Relaxed structures from a DFT study of these cases:
- tricarbonyl(1,3-cyclohexadiene)ruthenium adsorbed on a full inhibitor layer of butanal (bound by butanal → C4H7O* + ½ H2; 5.6 per nm²) on bare TiN(100)
- the reaction [C4H7O]* + Ru(chd)(CO)3 → [C4H7O]Ru(chd)(CO)2* + CO (Ru(chd)(CO)3 = tricarbonyl(1,3-cyclohexadiene)ruthenium) at a full inhibitor layer of butanal (bound by butanal → C4H7O* + ½ H2; 5.6 per nm²) on bare TiN(100)
- the reaction Ru(chd)(CO)3 → Ru(chd)(CO)2* + CO* (Ru(chd)(CO)3 = tricarbonyl(1,3-cyclohexadiene)ruthenium) at a full inhibitor layer of butanal (bound by butanal → C4H7O* + ½ H2; 5.6 per nm²) on bare TiN(100)
- tricarbonyl(1,3-cyclohexadiene)ruthenium adsorbed on a full inhibitor layer of butanal (bound by butanal → C4H7O* + ½ H2; 5.6 per nm²), less one molecule per cell, on bare TiN(100)
- the reaction Ru(chd)(CO)3 → Ru(chd)(CO)2* + CO* (Ru(chd)(CO)3 = tricarbonyl(1,3-cyclohexadiene)ruthenium) at a full inhibitor layer of butanal (bound by butanal → C4H7O* + ½ H2; 5.6 per nm²), less one molecule per cell, on bare TiN(100)
- the reaction Ru(chd)(CO)3 → C9H7O3Ru* + H* (by C-H scission, on the surface's metal atoms; Ru(chd)(CO)3 = tricarbonyl(1,3-cyclohexadiene)ruthenium) at a full inhibitor layer of butanal (bound by butanal → C4H7O* + ½ H2; 5.6 per nm²), less one molecule per cell, on bare TiN(100)
- the reaction [C4H7O]* + Ru(chd)(CO)3 → [C4H7O]Ru(chd)(CO)2* + CO (Ru(chd)(CO)3 = tricarbonyl(1,3-cyclohexadiene)ruthenium) at a full inhibitor layer of butanal (bound by butanal → C4H7O* + ½ H2; 5.6 per nm²), less one molecule per cell, on bare TiN(100)

They can include metastable forms and reference structures, such as a clean host or a free molecule. Learned potentials proposed many of the starting structures, and made any amorphous part.

A slab (C36H63N80O9Ti80), relaxed in r2SCAN+rVV10 with the first 80 atoms held:
268
Lattice="13.3585 0 0 0 13.3585 0 0 0 27.5" pbc="T T F"
N 0 0 6
N 6.679 0 6
Ti 4.676 0.668 6
Ti 11.355 0.668 6
N 2.672 1.336 6
N 9.351 1.336 6
Ti 0.668 2.004 6
Ti 7.347 2.004 6
N 5.343 2.672 6
N 12.023 2.672 6
Ti 3.34 3.34 6
Ti 10.019 3.34 6
N 1.336 4.008 6
N 8.015 4.008 6
Ti 6.011 4.676 6
Ti 12.691 4.676 6
N 4.008 5.343 6
N 10.687 5.343 6
Ti 2.004 6.011 6
Ti 8.683 6.011 6
N 0 6.679 6
N 6.679 6.679 6
Ti 4.676 7.347 6
Ti 11.355 7.347 6
N 2.672 8.015 6
N 9.351 8.015 6
Ti 0.668 8.683 6
Ti 7.347 8.683 6
N 5.343 9.351 6
N 12.023 9.351 6
Ti 3.34 10.019 6
Ti 10.019 10.019 6
N 1.336 10.687 6
N 8.015 10.687 6
Ti 6.011 11.355 6
Ti 12.691 11.355 6
N 4.008 12.023 6
N 10.687 12.023 6
Ti 2.004 12.691 6
Ti 8.683 12.691 6
Ti 0 0 8.112
Ti 6.679 0 8.112
N 4.676 0.668 8.112
N 11.355 0.668 8.112
Ti 2.672 1.336 8.112
Ti 9.351 1.336 8.112
N 0.668 2.004 8.112
N 7.347 2.004 8.112
Ti 5.343 2.672 8.112
Ti 12.023 2.672 8.112
N 3.34 3.34 8.112
N 10.019 3.34 8.112
Ti 1.336 4.008 8.112
Ti 8.015 4.008 8.112
N 6.011 4.676 8.112
N 12.691 4.676 8.112
Ti 4.008 5.343 8.112
Ti 10.687 5.343 8.112
N 2.004 6.011 8.112
N 8.683 6.011 8.112
Ti 0 6.679 8.112
Ti 6.679 6.679 8.112
N 4.676 7.347 8.112
N 11.355 7.347 8.112
Ti 2.672 8.015 8.112
Ti 9.351 8.015 8.112
N 0.668 8.683 8.112
N 7.347 8.683 8.112
Ti 5.343 9.351 8.112
Ti 12.023 9.351 8.112
N 3.34 10.019 8.112
N 10.019 10.019 8.112
Ti 1.336 10.687 8.112
Ti 8.015 10.687 8.112
N 6.011 11.355 8.112
N 12.691 11.355 8.112
Ti 4.008 12.023 8.112
Ti 10.687 12.023 8.112
N 2.004 12.691 8.112
N 8.683 12.691 8.112
Ti 4.668 0.645 10.223
Ti 11.366 0.668 10.221
N 2.675 1.337 10.227
N 9.352 1.333 10.244
Ti 0.664 1.971 10.209
Ti 7.351 2.025 10.217
N 5.345 2.665 10.245
N 12.022 2.676 10.226
Ti 3.362 3.357 10.2
Ti 10.005 3.354 10.213
N 1.331 4.008 10.233
Ti 6.015 4.676 10.242
Ti 12.662 4.694 10.205
Ti 2.037 6.024 10.233
Ti 8.709 6.001 10.233
N 0.003 6.683 10.24
Ti 4.674 7.344 10.235
Ti 11.339 7.363 10.226
Ti 0.649 8.689 10.229
Ti 7.35 8.706 10.24
Ti 3.366 10.021 10.229
Ti 10.027 9.999 10.228
N 1.338 10.682 10.236
Ti 6.002 11.331 10.219
Ti 12.685 11.363 10.229
N 10.682 12.021 10.237
Ti 1.995 12.685 10.223
Ti 8.675 12.672 10.221
N 6.678 13.356 10.236
N 8.012 4.013 10.271
N 4.018 5.346 10.265
N 10.691 5.351 10.267
N 6.691 6.683 10.27
N 2.67 8.023 10.253
N 9.343 8.013 10.274
N 5.346 9.341 10.279
N 12.023 9.355 10.271
N 8.016 10.687 10.271
N 4.006 12.022 10.265
N -0.001 13.353 10.266
Ti 6.668 0.003 12.209
Ti 2.665 1.329 12.206
Ti 12.041 2.667 12.203
Ti 1.346 4.017 12.204
Ti 0.01 6.683 12.224
Ti 1.322 10.695 12.216
Ti 10.694 12.039 12.22
N 4.671 0.675 12.335
N 11.349 0.679 12.332
Ti 9.339 1.334 12.299
N 0.675 2.019 12.338
N 7.327 1.98 12.302
Ti 5.338 2.678 12.292
N 3.315 3.317 12.266
N 10.052 3.338 12.26
N 6.042 4.67 12.339
N 12.717 4.668 12.316
N 8.686 5.984 12.298
Ti 6.673 6.665 12.298
N 4.682 7.319 12.307
N 11.365 7.351 12.311
Ti 2.679 7.994 12.326
N 0.675 8.686 12.348
N 7.322 8.703 12.301
N 3.319 10.04 12.271
N 10.026 10.034 12.306
N 6.005 11.363 12.312
N 12.689 11.363 12.329
N 1.997 12.695 12.318
N 8.685 12.71 12.318
Ti 8.027 3.996 12.449
Ti 3.994 5.326 12.448
N 1.997 6.002 12.377
Ti 10.71 5.334 12.544
Ti 9.374 8.02 12.463
Ti 5.34 9.357 12.48
Ti 8.011 10.71 12.544
Ti 4.001 12.033 12.545
Ti 13.356 0.014 12.561
Ti 12.028 9.352 12.586
O 4.111 4.944 14.343
O 9.071 7.923 14.307
O 13.339 0.032 14.399
O 8.274 3.602 14.36
O 10.805 5.298 14.369
O 4.917 9.224 14.363
O 11.957 9.34 14.406
O 7.985 10.833 14.369
O 3.978 12.036 14.383
C 9.182 2.713 14.697
H 8.001 0.965 14.812
C 9.01 1.366 14.835
H 3.582 2.396 14.802
C 4.918 4.011 14.822
H 3.585 6.947 14.767
C 3.67 9.052 14.754
H 10.183 3.117 14.874
C 7.903 7.812 14.921
C 3.011 7.862 14.857
C 4.604 2.707 15.017
H 1.044 7.017 14.976
H 3.134 9.974 15.004
H 0.859 11.013 14.971
H 10.038 12.855 14.994
H 5.92 4.35 15.092
H 7.772 5.708 15.121
H 11.069 0.904 15.183
H 5.99 1.059 15.177
H 7.425 8.759 15.167
C 7.286 6.667 15.289
C 10.083 0.502 15.435
C 1.663 7.751 15.513
H 1.12 8.699 15.453
C 11.453 9.611 15.607
C 7.578 11.242 15.566
H 6.787 11.998 15.562
C 3.681 12.429 15.612
C 0.106 12.844 15.605
C 10.646 5.576 15.656
H 10.991 10.598 15.701
H 2.946 13.237 15.669
C 5.45 1.763 15.828
C 0.585 11.618 15.837
H 10.044 6.461 15.855
H 5.286 6.176 15.96
H 7.153 3.042 16.325
C 6.158 6.748 16.277
H 5.829 7.788 16.35
H 13.159 0.14 16.422
H 4.768 1.124 16.387
H 11.774 3.974 16.42
H 11.974 7.795 16.488
C 11.513 8.768 16.644
H 8.832 9.966 16.615
C 11.167 4.848 16.654
C 8.072 10.738 16.704
H 4.921 11.096 16.651
C 4.211 11.915 16.732
C 6.411 2.414 16.815
C 9.935 0.381 16.951
H 2.325 6.352 17.035
C 1.785 7.299 16.97
H 8.935 0.035 17.213
H 0.299 10.024 17.186
C 0.796 11 17.175
H 1.866 10.783 17.279
H 10.092 1.352 17.425
H 6.948 1.648 17.38
H 0.8 7.166 17.424
H 10.654 13.025 17.361
H 5.854 3.032 17.523
H 6.948 5.207 17.592
H 2.337 8.04 17.554
C 6.613 6.245 17.65
H 7.451 6.841 18.021
C 10.94 9.061 17.992
H 6.839 11.873 18.019
H 3.04 13.134 18.018
C 10.914 5.163 18.091
H 10.002 8.501 18.119
H 10.669 10.12 18.055
C 7.628 11.114 18.075
C 3.935 12.507 18.079
H 10.344 6.095 18.157
H 9.203 3.849 18.318
H 12.588 11.978 18.314
H 5.803 6.299 18.382
H 6.295 9.422 18.376
C 0.311 11.825 18.358
H 0.784 12.808 18.391
H 4.755 13.19 18.35
H 11.863 5.336 18.615
H 8.459 11.575 18.625
H 10.734 3.119 18.81
C 10.157 4.047 18.813
H 7.941 9.149 18.933
C 7.148 9.896 18.867
H 2.984 10.782 19.017
H 12.113 7.623 19.114
C 11.872 8.687 19.144
H 12.811 9.239 19.093
C 3.794 11.487 19.207
H 4.711 10.91 19.321
H 0.537 11.322 19.299
H 9.957 4.311 19.854
H 6.859 10.166 19.884
H 11.407 8.897 20.109
H 3.591 11.984 20.158

A slab (C45H71N80O12RuTi80, net moment 1 μB), relaxed in r2SCAN+rVV10 with the first 80 atoms held:
289
Lattice="13.3585 0 0 0 13.3585 0 0 0 30" pbc="T T F"
N 0 0 6
N 6.679 0 6
Ti 4.676 0.668 6
Ti 11.355 0.668 6
N 2.672 1.336 6
N 9.351 1.336 6
Ti 0.668 2.004 6
Ti 7.347 2.004 6
N 5.343 2.672 6
N 12.023 2.672 6
Ti 3.34 3.34 6
Ti 10.019 3.34 6
N 1.336 4.008 6
N 8.015 4.008 6
Ti 6.011 4.676 6
Ti 12.691 4.676 6
N 4.008 5.343 6
N 10.687 5.343 6
Ti 2.004 6.011 6
Ti 8.683 6.011 6
N 0 6.679 6
N 6.679 6.679 6
Ti 4.676 7.347 6
Ti 11.355 7.347 6
N 2.672 8.015 6
N 9.351 8.015 6
Ti 0.668 8.683 6
Ti 7.347 8.683 6
N 5.343 9.351 6
N 12.023 9.351 6
Ti 3.34 10.019 6
Ti 10.019 10.019 6
N 1.336 10.687 6
N 8.015 10.687 6
Ti 6.011 11.355 6
Ti 12.691 11.355 6
N 4.008 12.023 6
N 10.687 12.023 6
Ti 2.004 12.691 6
Ti 8.683 12.691 6
Ti 0 0 8.112
Ti 6.679 0 8.112
N 4.676 0.668 8.112
N 11.355 0.668 8.112
Ti 2.672 1.336 8.112
Ti 9.351 1.336 8.112
N 0.668 2.004 8.112
N 7.347 2.004 8.112
Ti 5.343 2.672 8.112
Ti 12.023 2.672 8.112
N 3.34 3.34 8.112
N 10.019 3.34 8.112
Ti 1.336 4.008 8.112
Ti 8.015 4.008 8.112
N 6.011 4.676 8.112
N 12.691 4.676 8.112
Ti 4.008 5.343 8.112
Ti 10.687 5.343 8.112
N 2.004 6.011 8.112
N 8.683 6.011 8.112
Ti 0 6.679 8.112
Ti 6.679 6.679 8.112
N 4.676 7.347 8.112
N 11.355 7.347 8.112
Ti 2.672 8.015 8.112
Ti 9.351 8.015 8.112
N 0.668 8.683 8.112
N 7.347 8.683 8.112
Ti 5.343 9.351 8.112
Ti 12.023 9.351 8.112
N 3.34 10.019 8.112
N 10.019 10.019 8.112
Ti 1.336 10.687 8.112
Ti 8.015 10.687 8.112
N 6.011 11.355 8.112
N 12.691 11.355 8.112
Ti 4.008 12.023 8.112
Ti 10.687 12.023 8.112
N 2.004 12.691 8.112
N 8.683 12.691 8.112
N 6.671 0.002 10.236
Ti 4.639 0.66 10.229
Ti 11.364 0.669 10.215
N 2.672 1.338 10.22
N 9.352 1.333 10.241
Ti 0.691 1.97 10.217
Ti 7.352 2.025 10.217
N 12.028 2.673 10.227
Ti 3.348 3.335 10.224
Ti 10.001 3.358 10.21
Ti 6.012 4.672 10.234
Ti 12.667 4.692 10.213
Ti 2.039 6.015 10.243
Ti 8.714 6.001 10.232
N 0.005 6.679 10.242
Ti 4.668 7.35 10.232
Ti 11.34 7.362 10.229
Ti 0.653 8.681 10.227
Ti 7.354 8.711 10.233
Ti 3.365 10.025 10.229
Ti 10.026 9.997 10.226
N 1.34 10.685 10.236
Ti 6 11.337 10.217
Ti 12.685 11.354 10.222
N 10.684 12.019 10.233
Ti 2.004 12.705 10.224
Ti 8.679 12.67 10.214
N 5.342 2.665 10.25
N 1.332 4.007 10.254
N 8.012 4.014 10.269
N 4.016 5.341 10.268
N 10.693 5.351 10.265
N 6.69 6.684 10.266
N 2.669 8.022 10.257
N 9.344 8.012 10.275
N 5.347 9.345 10.272
N 12.024 9.35 10.266
N 8.016 10.689 10.269
N 4.006 12.025 10.264
N 13.357 13.351 10.266
Ti 6.671 0.002 12.203
Ti 12.037 2.662 12.198
Ti 0.011 6.686 12.226
Ti 1.324 10.687 12.211
Ti 10.688 12.034 12.212
N 4.68 0.671 12.33
N 11.344 0.677 12.32
Ti 9.34 1.334 12.296
N 0.645 2.005 12.324
N 7.332 1.982 12.299
Ti 5.35 2.681 12.314
N 3.319 3.332 12.28
N 10.053 3.342 12.255
Ti 1.348 4.021 12.264
N 6.053 4.674 12.314
N 12.707 4.67 12.31
N 8.687 5.987 12.303
Ti 6.674 6.67 12.278
N 4.683 7.325 12.3
N 11.366 7.35 12.316
Ti 2.681 7.998 12.337
N 0.675 8.686 12.346
N 7.327 8.703 12.297
N 3.323 10.046 12.275
N 10.026 10.034 12.305
N 12.685 11.345 12.303
N 6.008 11.368 12.304
N 1.992 12.679 12.309
N 8.686 12.713 12.313
Ti 2.639 1.319 12.371
N 2.002 6.006 12.399
Ti 8.029 4.004 12.454
Ti 4.003 5.331 12.458
Ti 9.37 8.021 12.473
Ti 5.353 9.36 12.451
Ti 8.015 10.717 12.546
Ti 10.717 5.336 12.561
Ti 12.032 9.354 12.595
Ti 4.007 12.04 12.576
Ti 13.335 13.347 12.554
H 2.535 1.337 14.11
O 4.265 5.034 14.342
O 9.067 7.935 14.312
O 4.99 9.223 14.347
O 8.286 3.61 14.353
O 10.832 5.285 14.391
O 11.972 9.355 14.41
O 7.994 10.862 14.364
O 4.021 12.047 14.407
O 13.224 13.221 14.367
H 3.913 2.429 14.528
C 9.203 2.733 14.691
H 8.067 0.95 14.774
C 9.061 1.38 14.81
C 5.091 4.134 14.849
H 13.211 4.421 14.835
H 3.443 7.025 14.776
C 3.755 9.123 14.77
H 0.666 1.876 14.9
C 4.883 2.795 14.863
H 10.195 3.153 14.882
C 2.979 8.003 14.863
C 7.903 7.872 14.952
H 10.108 12.886 15.038
H 6.306 1.196 15.056
H 7.432 8.835 15.128
H 3.3 10.072 15.069
H 11.118 0.953 15.183
H 0.935 7.406 15.227
H 1.305 11.233 15.176
H 5.996 4.543 15.3
H 7.754 5.787 15.297
C 10.136 0.548 15.446
C 0.625 3.937 15.427
C 7.285 6.763 15.408
H 1.229 9.092 15.46
C 1.68 8.11 15.618
C 11.505 9.647 15.623
C 7.618 11.287 15.568
H 6.834 12.051 15.573
C 3.737 12.501 15.624
C 13.293 12.731 15.599
H 3.025 13.33 15.628
C 5.68 1.831 15.696
C 10.574 5.642 15.652
H 1.675 5.734 15.749
H 10.085 6.608 15.75
H 11.058 10.639 15.716
C 0.467 2.499 15.779
H 5.2 6.465 15.874
C 1.616 4.684 15.98
C 0.701 11.698 15.954
H 4.967 1.126 16.126
H 12.787 2.29 16.067
C 6.092 6.923 16.309
H 12.68 13.257 16.329
H 5.866 7.989 16.392
H 7.277 3.114 16.453
H 12.015 7.83 16.518
H 11.368 3.942 16.61
H 8.882 10.006 16.599
C 10.872 4.903 16.729
C 11.57 8.812 16.667
C 8.132 10.786 16.698
H 4.974 11.198 16.714
C 6.514 2.429 16.819
C 2.655 4.132 16.823
C 4.267 12.023 16.76
C 1.41 2.073 16.879
C 9.966 0.487 16.963
H 3.548 4.713 17.008
H 1.37 1.023 17.144
C 2.644 2.741 17.062
C 1.899 7.876 17.115
H 8.962 0.15 17.221
H 2.442 6.947 17.3
H 0.424 10.124 17.331
C 0.821 11.145 17.331
H 10.114 1.476 17.402
H 7.02 1.642 17.384
H 10.676 13.154 17.424
H 3.506 2.241 17.487
H 5.872 2.979 17.515
H 2.505 8.685 17.53
H 6.49 5.255 17.649
H 1.888 11.04 17.551
C 6.326 6.333 17.699
H 0.957 7.831 17.663
C 11.004 9.12 18.015
H 6.945 11.947 18.035
H 3.072 13.249 18.027
H 8.525 4.406 18.105
C 10.489 5.317 18.111
H 10.117 6.346 18.086
H 10.043 8.597 18.128
H 10.77 10.188 18.083
C 7.714 11.167 18.077
C 4 12.67 18.087
H 7.204 6.777 18.173
H 4.794 0.046 18.299
H 5.464 6.51 18.348
H 12.412 11.964 18.298
H 6.324 9.522 18.396
C 0.137 11.939 18.434
H 0.488 12.973 18.481
Ru 1.29 3.592 18.552
H 8.565 11.602 18.617
C 9.424 4.404 18.722
H 9.78 3.376 18.794
H 11.374 5.317 18.761
H 7.975 9.179 18.9
C 7.21 9.957 18.866
C 12.952 2.87 19.043
H 12.129 7.628 19.113
H 3.147 10.963 19.147
C 11.908 8.695 19.17
H 12.859 9.229 19.154
O 11.99 2.316 19.342
C 3.937 11.706 19.269
H 4.878 11.167 19.378
H 0.333 11.485 19.407
C 1.208 5.277 19.459
H 9.151 4.734 19.727
C 2.297 2.779 19.918
H 6.96 10.225 19.894
O 1.156 6.275 20.023
H 11.43 8.886 20.132
H 3.75 12.246 20.198
O 2.837 2.275 20.798

A slab (C45H71N80O12RuTi80), relaxed in r2SCAN+rVV10 with the first 80 atoms held:
289
Lattice="13.3585 0 0 0 13.3585 0 0 0 30" pbc="T T F"
N 0 0 6
N 6.679 0 6
Ti 4.676 0.668 6
Ti 11.355 0.668 6
N 2.672 1.336 6
N 9.351 1.336 6
Ti 0.668 2.004 6
Ti 7.347 2.004 6
N 5.343 2.672 6
N 12.023 2.672 6
Ti 3.34 3.34 6
Ti 10.019 3.34 6
N 1.336 4.008 6
N 8.015 4.008 6
Ti 6.011 4.676 6
Ti 12.691 4.676 6
N 4.008 5.343 6
N 10.687 5.343 6
Ti 2.004 6.011 6
Ti 8.683 6.011 6
N 0 6.679 6
N 6.679 6.679 6
Ti 4.676 7.347 6
Ti 11.355 7.347 6
N 2.672 8.015 6
N 9.351 8.015 6
Ti 0.668 8.683 6
Ti 7.347 8.683 6
N 5.343 9.351 6
N 12.023 9.351 6
Ti 3.34 10.019 6
Ti 10.019 10.019 6
N 1.336 10.687 6
N 8.015 10.687 6
Ti 6.011 11.355 6
Ti 12.691 11.355 6
N 4.008 12.023 6
N 10.687 12.023 6
Ti 2.004 12.691 6
Ti 8.683 12.691 6
Ti 0 0 8.112
Ti 6.679 0 8.112
N 4.676 0.668 8.112
N 11.355 0.668 8.112
Ti 2.672 1.336 8.112
Ti 9.351 1.336 8.112
N 0.668 2.004 8.112
N 7.347 2.004 8.112
Ti 5.343 2.672 8.112
Ti 12.023 2.672 8.112
N 3.34 3.34 8.112
N 10.019 3.34 8.112
Ti 1.336 4.008 8.112
Ti 8.015 4.008 8.112
N 6.011 4.676 8.112
N 12.691 4.676 8.112
Ti 4.008 5.343 8.112
Ti 10.687 5.343 8.112
N 2.004 6.011 8.112
N 8.683 6.011 8.112
Ti 0 6.679 8.112
Ti 6.679 6.679 8.112
N 4.676 7.347 8.112
N 11.355 7.347 8.112
Ti 2.672 8.015 8.112
Ti 9.351 8.015 8.112
N 0.668 8.683 8.112
N 7.347 8.683 8.112
Ti 5.343 9.351 8.112
Ti 12.023 9.351 8.112
N 3.34 10.019 8.112
N 10.019 10.019 8.112
Ti 1.336 10.687 8.112
Ti 8.015 10.687 8.112
N 6.011 11.355 8.112
N 12.691 11.355 8.112
Ti 4.008 12.023 8.112
Ti 10.687 12.023 8.112
N 2.004 12.691 8.112
N 8.683 12.691 8.112
Ti 4.667 0.645 10.22
Ti 11.372 0.662 10.222
N 2.674 1.338 10.225
N 9.355 1.333 10.237
Ti 0.664 1.974 10.22
Ti 7.349 2.026 10.208
N 5.343 2.666 10.238
N 12.024 2.676 10.229
Ti 3.356 3.357 10.202
Ti 10.008 3.355 10.212
N 1.33 4.005 10.245
Ti 6.015 4.678 10.25
Ti 12.671 4.704 10.218
Ti 2.023 6.016 10.241
Ti 8.706 6.004 10.237
N 0.003 6.683 10.239
Ti 4.683 7.344 10.239
Ti 11.349 7.352 10.235
N 2.67 8.025 10.246
Ti 0.638 8.679 10.231
Ti 7.346 8.703 10.243
Ti 3.375 10.032 10.221
Ti 10.03 9.999 10.227
N 1.341 10.679 10.238
Ti 6.005 11.33 10.217
Ti 12.689 11.366 10.229
N 10.684 12.018 10.234
Ti 1.992 12.687 10.222
Ti 8.68 12.673 10.216
N 6.679 13.356 10.232
N 8.013 4.014 10.267
N 4.015 5.348 10.267
N 10.69 5.349 10.268
N 6.691 6.682 10.273
N 9.346 8.013 10.272
N 5.347 9.342 10.273
N 12.022 9.353 10.273
N 8.019 10.687 10.268
N 4.006 12.023 10.265
N 0.002 13.354 10.271
Ti 6.67 0.005 12.201
Ti 2.665 1.329 12.201
Ti 12.041 2.66 12.205
Ti 1.349 4.017 12.244
Ti 1.332 10.69 12.219
Ti 10.695 12.041 12.218
N 4.674 0.673 12.317
N 11.355 0.675 12.343
Ti 9.338 1.332 12.287
N 7.326 1.98 12.28
Ti 5.341 2.683 12.297
N 3.315 3.313 12.26
N 10.054 3.335 12.257
N 12.706 4.66 12.318
N 2.017 6.014 12.344
N 8.69 5.983 12.295
Ti 0 6.687 12.282
Ti 6.67 6.67 12.324
N 4.676 7.321 12.332
N 11.358 7.349 12.32
Ti 2.683 8.013 12.267
N 0.678 8.697 12.337
N 7.331 8.702 12.289
N 3.33 10.031 12.288
N 10.026 10.037 12.307
N 6.007 11.372 12.31
N 12.695 11.364 12.319
N 1.999 12.692 12.323
N 8.687 12.708 12.308
N 0.674 2.008 12.354
Ti 8.021 3.995 12.428
N 6.031 4.676 12.366
Ti 3.996 5.325 12.41
Ti 9.382 8.018 12.447
Ti 5.338 9.352 12.494
Ti 8.015 10.711 12.532
Ti 4.004 12.038 12.539
Ti -0.001 0.003 12.612
Ti 10.705 5.324 12.572
Ti 12.034 9.363 12.582
O 8.243 3.572 14.335
O 9.093 7.945 14.303
O 3.943 4.816 14.417
O 10.734 5.243 14.407
O 5.082 9.301 14.351
O 11.969 9.373 14.403
O 7.958 10.839 14.37
O 3.934 12.141 14.393
O 13.34 13.331 14.445
O 0.132 6.575 14.498
H 2.996 7.626 14.483
H 3.753 2.209 14.615
H 7.927 0.933 14.709
C 9.134 2.662 14.653
C 8.937 1.316 14.76
H 10.144 3.04 14.829
C 4.888 3.945 14.79
C 4.735 2.601 14.858
H 7.679 5.724 14.907
C 0.996 5.875 14.888
C 7.926 7.829 14.906
H 9.93 12.784 14.913
H 6.225 1.048 14.985
H 5.843 4.383 15.079
C 7.227 6.689 15.129
C 2.951 8.534 15.102
H 10.954 0.819 15.224
C 4.039 9.329 15.16
H 1.846 1.83 15.308
H 13.042 3.169 15.283
H 7.507 8.765 15.27
H 6.269 11.563 15.271
H 2.235 12.898 15.261
C 9.954 0.416 15.389
H 0.907 9.083 15.42
C 7.256 11.134 15.462
C 3.251 12.551 15.459
C 5.619 1.679 15.647
C 11.39 9.526 15.592
C 10.413 5.546 15.664
H 10.745 10.405 15.675
Ru 2.065 4.71 15.815
H 5.193 6.267 15.756
H 9.996 6.541 15.793
C 13.126 13.302 15.763
H 4.092 10.1 15.926
C 1.757 8.694 15.998
H 0.001 11.247 16.046
H 4.95 0.962 16.126
C 1.636 2.558 16.083
C 0.438 3.312 16.052
C 6.102 6.746 16.127
H 12.928 0.917 16.204
H 7.217 3.013 16.308
H 1.423 7.713 16.336
H 5.835 7.791 16.299
H 12.194 7.815 16.478
C 13.161 12.203 16.522
H 11.022 3.74 16.551
C 11.563 8.69 16.62
C 6.476 2.331 16.721
C 10.588 4.724 16.709
C 7.708 10.869 16.696
C 3.762 12.516 16.699
H 8.692 10.415 16.773
H 4.773 12.132 16.803
C 9.684 0.247 16.881
H 3.55 2.484 17.032
H 12.922 5.046 16.972
H 2.171 10.594 16.959
H 8.659 13.27 17.044
C 2.561 2.918 17.103
C 0.379 4.338 17.063
C 2.902 5.874 17.069
C 1.977 9.558 17.227
H 7 1.57 17.302
H 6.892 5.089 17.297
H 10.351 12.866 17.325
H 9.812 1.202 17.397
H 5.844 2.9 17.409
C 6.537 6.11 17.449
H 2.219 0.203 17.725
H 2.821 9.193 17.819
H 7.365 6.678 17.883
C 10.866 8.85 17.93
H 1.084 9.529 17.854
H 5.935 10.799 17.899
O 3.176 6.498 17.995
H 10.012 8.159 17.981
H 10.437 9.854 17.996
C 6.973 11.14 17.976
C 12.925 12.196 18
C 3.075 12.925 17.96
C 10.243 5.081 18.117
H 9.631 5.987 18.124
H 5.721 6.087 18.174
H 12.031 11.592 18.211
H 6.916 12.221 18.171
H 11.94 0.766 18.278
H 8.604 3.664 18.317
H 0.325 0.805 18.521
H 4.455 1.162 18.538
C 2.076 3.2 18.509
C 0.764 3.994 18.485
H 0.385 11.647 18.478
H 2.663 12.036 18.458
C 12.786 0.2 18.669
H 11.155 5.321 18.683
C 9.517 3.949 18.844
C 4.018 0.25 18.949
H 10.156 3.063 18.905
H 13.306 3.422 18.945
H 1.946 2.252 19.043
H 7.679 9.378 19.021
H 2.851 3.747 19.051
H 0.858 4.916 19.063
H 12.229 7.601 19.064
C 11.769 8.589 19.134
H 12.574 9.325 19.189
C 7.63 10.459 19.171
H 4.844 12.946 19.213
H 8.652 10.819 19.311
H 12.633 0.082 19.743
H 3.497 0.513 19.872
H 9.25 4.237 19.863
C 8.336 0.64 19.963
H 11.205 8.632 20.068
H 7.077 10.651 20.091
O 9.392 0.316 20.187
